Relaxed crystal structures

La2InH2 (I4/mmm), relaxed in r2SCAN+rVV10:
{"group": "I4/mmm", "cell": {"a": 4.093, "c": 12.592}, "sites": [["La", "4e", 0, 0, 0.3511], ["In", "2a", 0, 0, 0], ["H", "4d", 0, 0.5, 0.25]]}

Co2InSe2 (I4/mmm), relaxed in r2SCAN+rVV10:
{"group": "I4/mmm", "cell": {"a": 3.695, "c": 14.543}, "sites": [["In", "2a", 0, 0, 0], ["Co", "4d", 0, 0.5, 0.25], ["Se", "4e", 0, 0, 0.3591]]}

Rh2InP2 (I4/mmm), relaxed in r2SCAN+rVV10:
{"group": "I4/mmm", "cell": {"a": 3.859, "c": 12.879}, "sites": [["In", "2a", 0, 0, 0], ["Rh", "4d", 0, 0.5, 0.25], ["P", "4e", 0, 0, 0.3505]]}

Rh2InH2 (I4/mmm), relaxed in r2SCAN+rVV10:
{"group": "I4/mmm", "cell": {"a": 3.115, "c": 10.824}, "sites": [["In", "2a", 0, 0, 0], ["H", "4d", 0, 0.5, 0.25], ["Rh", "4e", 0, 0, 0.3477]]}

KPt2In2 (I4/mmm), relaxed in r2SCAN+rVV10:
{"group": "I4/mmm", "cell": {"a": 4.574, "c": 11.076}, "sites": [["K", "2a", 0, 0, 0], ["In", "4d", 0, 0.5, 0.25], ["Pt", "4e", 0, 0, 0.3829]]}

BaIn2Al2 (I4/mmm), relaxed in r2SCAN+rVV10:
{"group": "I4/mmm", "cell": {"a": 4.736, "c": 11.76}, "sites": [["Ba", "2a", 0, 0, 0], ["Al", "4d", 0, 0.5, 0.25], ["In", "4e", 0, 0, 0.3783]]}

BaIn2Al2 (I4/mmm), relaxed in r2SCAN+rVV10:
{"group": "I4/mmm", "cell": {"a": 4.789, "c": 11.449}, "sites": [["Ba", "2a", 0, 0, 0], ["In", "4d", 0, 0.5, 0.25], ["Al", "4e", 0, 0, 0.3856]]}

KPt2In2 (I4/mmm), relaxed in r2SCAN+rVV10:
{"group": "I4/mmm", "cell": {"a": 3.902, "c": 17.237}, "sites": [["K", "2a", 0, 0, 0], ["Pt", "4d", 0, 0.5, 0.25], ["In", "4e", 0, 0, 0.3598]]}

La2InO2 (I4/mmm), relaxed in r2SCAN+rVV10:
{"group": "I4/mmm", "cell": {"a": 4.104, "c": 13.889}, "sites": [["In", "2a", 0, 0, 0], ["O", "4d", 0, 0.5, 0.25], ["La", "4e", 0, 0, 0.336]]}

Cu2InTe2 (I4/mmm), relaxed in r2SCAN+rVV10:
{"group": "I4/mmm", "cell": {"a": 3.939, "c": 15.046}, "sites": [["In", "2a", 0, 0, 0], ["Cu", "4d", 0, 0.5, 0.25], ["Te", "4e", 0, 0, 0.3641]]}

Cu2In3 (I4/mmm), relaxed in r2SCAN+rVV10:
{"group": "I4/mmm", "cell": {"a": 3.395, "c": 17.276}, "sites": [["In", "2a", 0, 0, 0], ["Cu", "4d", 0, 0.5, 0.25], ["In", "4e", 0, 0, 0.3744]]}

Ni2InSi2 (I4/mmm), relaxed in r2SCAN+rVV10:
{"group": "I4/mmm", "cell": {"a": 3.976, "c": 9.204}, "sites": [["In", "2a", 0, 0, 0], ["Ni", "4d", 0, 0.5, 0.25], ["Si", "4e", 0, 0, 0.3737]]}
